Relaxed structures from a DFT study of Si at the Σ11 (113)[1-10] symmetric tilt grain boundary in fcc Al

They can include metastable forms and reference structures, such as a clean host or a free molecule. Learned potentials proposed many of the starting structures, and made any amorphous part.

A bicrystal and its third vector (Al153Si), relaxed in r2SCAN:
154
Lattice="9.8863 4.6841 0.0007 0 9.3683 -0.0018 0.0043 -0.0052 26.844" pbc="T T T"
Al 2.122 2.365 -0.001
Al 4.947 2.365 0.001
Al 0.71 7.047 -0.002
Al 3.535 7.048 0
Al 6.36 7.047 -0.002
Al 9.184 7.047 0
Al 7.771 11.731 0
Al 2.122 4.9 1.331
Al 4.946 4.9 1.331
Al 7.771 4.901 1.333
Al 0.709 9.585 1.33
Al 3.534 9.586 1.332
Al 6.359 9.585 1.332
Al 9.184 9.585 1.333
Al 0.709 2.763 2.464
Al 3.534 2.763 2.465
Al 2.122 7.446 2.465
Al 4.947 7.446 2.466
Al 7.771 7.446 2.465
Al 6.359 12.131 2.465
Al 9.183 12.13 2.465
Al 0.709 5.325 3.714
Al 3.534 5.325 3.713
Al 6.358 5.326 3.714
Al 9.183 5.326 3.715
Al 2.122 10.011 3.713
Al 4.946 10.011 3.715
Al 7.771 10.01 3.714
Al 2.122 3.19 4.892
Al 4.947 3.19 4.893
Al 0.709 7.874 4.892
Al 3.534 7.873 4.89
Al 6.359 7.874 4.892
Al 9.183 7.874 4.892
Al 7.771 12.558 4.892
Al 0.709 1.06 6.121
Al 2.122 5.745 6.118
Al 4.946 5.745 6.118
Al 7.772 5.745 6.12
Al 3.534 10.43 6.118
Al 6.359 10.429 6.121
Al 9.183 10.429 6.12
Al 0.71 3.615 7.31
Al 3.534 3.615 7.308
Al 6.358 3.615 7.312
Al 2.12 8.299 7.308
Al 4.948 8.3 7.308
Al 7.773 8.299 7.311
Al 9.181 12.983 7.312
Al 2.124 1.489 8.538
Al 0.71 6.168 8.538
Al 3.534 6.17 8.531
Al 6.358 6.168 8.538
Al 9.184 6.169 8.538
Al 4.944 10.857 8.538
Al 7.77 10.854 8.538
Al 2.126 4.037 9.71
Al 4.941 4.037 9.713
Al 7.766 4.035 9.72
Al 0.708 8.715 9.712
Al 3.533 8.724 9.717
Al 6.359 8.715 9.713
Al 9.187 8.719 9.718
Al 0.711 1.914 10.96
Al 3.536 1.935 10.978
Al 2.135 6.586 10.961
Al 4.936 6.587 10.96
Al 7.766 6.59 10.96
Al 6.359 11.282 10.96
Al 9.191 11.274 10.96
Si 3.533 4.466 12.039
Al 0.746 4.453 12.095
Al 6.317 4.452 12.098
Al 9.173 4.453 12.092
Al 2.118 9.143 12.084
Al 4.946 9.143 12.085
Al 7.777 9.137 12.09
Al 2.13 2.304 13.413
Al 0.72 6.99 13.413
Al 3.541 7.001 13.402
Al 6.363 6.989 13.414
Al 9.19 6.989 13.418
Al 4.956 11.668 13.415
Al 7.781 11.672 13.418
Al 3.549 4.449 14.66
Al 2.135 9.137 14.746
Al 4.963 9.136 14.748
Al 0.722 4.446 14.751
Al 6.375 4.445 14.753
Al 9.195 4.448 14.753
Al 7.79 9.131 14.751
Al 0.72 1.901 15.88
Al 3.546 1.915 15.871
Al 2.141 6.579 15.864
Al 4.952 6.579 15.864
Al 7.78 6.585 15.879
Al 6.373 11.269 15.881
Al 9.199 11.27 15.88
Al 2.145 4.026 17.112
Al 4.95 4.027 17.114
Al 7.784 4.023 17.134
Al 0.724 8.706 17.126
Al 3.548 8.709 17.124
Al 6.371 8.705 17.127
Al 9.198 8.707 17.132
Al 2.136 1.477 18.302
Al 0.725 6.158 18.301
Al 3.546 6.16 18.297
Al 6.368 6.158 18.301
Al 9.196 6.158 18.305
Al 4.957 10.845 18.302
Al 7.784 10.843 18.305
Al 0.725 3.605 19.527
Al 3.546 3.606 19.527
Al 6.367 3.605 19.529
Al 2.135 8.288 19.529
Al 4.957 8.288 19.53
Al 7.784 8.287 19.532
Al 9.195 12.971 19.532
Al 0.722 1.051 20.72
Al 2.134 5.734 20.72
Al 4.957 5.733 20.72
Al 7.781 5.734 20.72
Al 3.546 10.42 20.72
Al 6.37 10.419 20.72
Al 9.196 10.418 20.72
Al 2.133 3.18 21.947
Al 4.957 3.18 21.949
Al 0.72 7.863 21.949
Al 3.545 7.864 21.948
Al 6.369 7.863 21.95
Al 9.195 7.863 21.947
Al 7.781 12.548 21.947
Al 0.721 5.314 23.125
Al 3.544 5.315 23.127
Al 6.368 5.314 23.125
Al 9.193 5.315 23.125
Al 2.133 10 23.124
Al 4.956 10 23.126
Al 7.782 9.999 23.125
Al 0.72 2.752 24.375
Al 3.544 2.753 24.375
Al 2.132 7.436 24.375
Al 4.956 7.436 24.375
Al 7.781 7.437 24.376
Al 6.369 12.12 24.376
Al 9.193 12.121 24.376
Al 2.131 4.89 25.509
Al 4.956 4.891 25.509
Al 7.782 4.891 25.51
Al 0.718 9.575 25.508
Al 3.544 9.576 25.509
Al 6.37 9.575 25.51
Al 9.192 9.575 25.51

A bicrystal and its third vector (Al65Si), relaxed in r2SCAN:
66
Lattice="4.237 4.6841 -0.0019 -4.237 4.6841 -0.0015 -0.0012 -0.01 26.8572" pbc="T T T"
Al -0.705 2.346 0.001
Al 2.12 2.345 0.002
Al 0.708 7.03 0.002
Al -3.532 4.881 1.335
Al -0.707 4.88 1.337
Al 2.118 4.881 1.336
Al -2.119 2.75 2.47
Al 0.706 2.749 2.47
Al -0.706 7.434 2.466
Al -2.12 5.317 3.718
Al 0.707 5.317 3.72
Al 3.53 5.317 3.719
Al -0.707 3.184 4.903
Al 2.117 3.187 4.899
Al 0.706 7.871 4.899
Al 0.706 1.062 6.124
Al -0.707 5.749 6.125
Al 2.118 5.746 6.124
Al -2.12 3.625 7.328
Al 0.707 3.625 7.328
Al -0.707 8.307 7.318
Al -0.707 1.506 8.549
Al -2.116 6.186 8.547
Al 0.702 6.185 8.549
Al -3.536 4.057 9.729
Al -0.707 4.064 9.737
Al 2.122 4.056 9.726
Al 0.697 1.93 10.977
Al -0.706 6.634 10.985
Al 2.127 6.614 10.977
Al -2.145 4.485 12.107
Al 0.73 4.485 12.107
Si 3.53 4.491 12.054
Al -0.706 2.335 13.417
Al -2.121 7.011 13.42
Al 0.709 7.011 13.422
Al 3.532 4.47 14.678
Al -2.113 4.467 14.767
Al 0.703 4.468 14.767
Al 0.701 1.907 15.877
Al -0.705 6.611 15.876
Al 2.125 6.591 15.877
Al -3.536 4.034 17.125
Al -0.705 4.031 17.14
Al 2.126 4.034 17.124
Al -0.705 1.48 18.312
Al -2.118 6.163 18.308
Al 0.708 6.163 18.31
Al -2.119 3.602 19.533
Al 0.709 3.602 19.533
Al -0.705 8.288 19.533
Al 0.708 1.041 20.733
Al -0.705 5.724 20.733
Al 2.119 5.725 20.733
Al -0.705 3.163 21.959
Al 2.12 3.164 21.958
Al 0.707 7.848 21.959
Al -2.117 5.294 23.136
Al 0.707 5.294 23.138
Al 3.532 5.293 23.139
Al -2.117 2.727 24.392
Al 0.706 2.727 24.391
Al -0.705 7.411 24.388
Al -3.529 4.86 25.521
Al -0.705 4.86 25.522
Al 2.12 4.86 25.523

A bicrystal and its third vector (Al21Si), relaxed in r2SCAN:
22
Lattice="2.8246 0 -0.0001 1.4123 4.6841 -0.0018 -0.0005 -0.0104 26.7343" pbc="T T T"
Al 2.12 2.366 0.005
Al 0.708 0.222 1.338
Al 3.532 2.771 2.47
Al 2.12 0.647 3.721
Al 2.12 3.196 4.898
Al 0.708 1.066 6.126
Al 3.532 3.619 7.323
Al 2.12 1.493 8.54
Al 2.12 4.049 9.726
Al 0.707 1.908 10.95
Si 3.531 4.473 12.018
Al 2.12 2.324 13.327
Al 3.532 4.438 14.606
Al 0.707 1.88 15.758
Al 2.119 4.013 17.011
Al 2.119 1.462 18.19
Al 3.532 3.595 19.41
Al 0.707 1.039 20.608
Al 2.119 3.168 21.835
Al 2.119 0.618 23.014
Al 3.532 2.748 24.266
Al 0.707 0.199 25.401
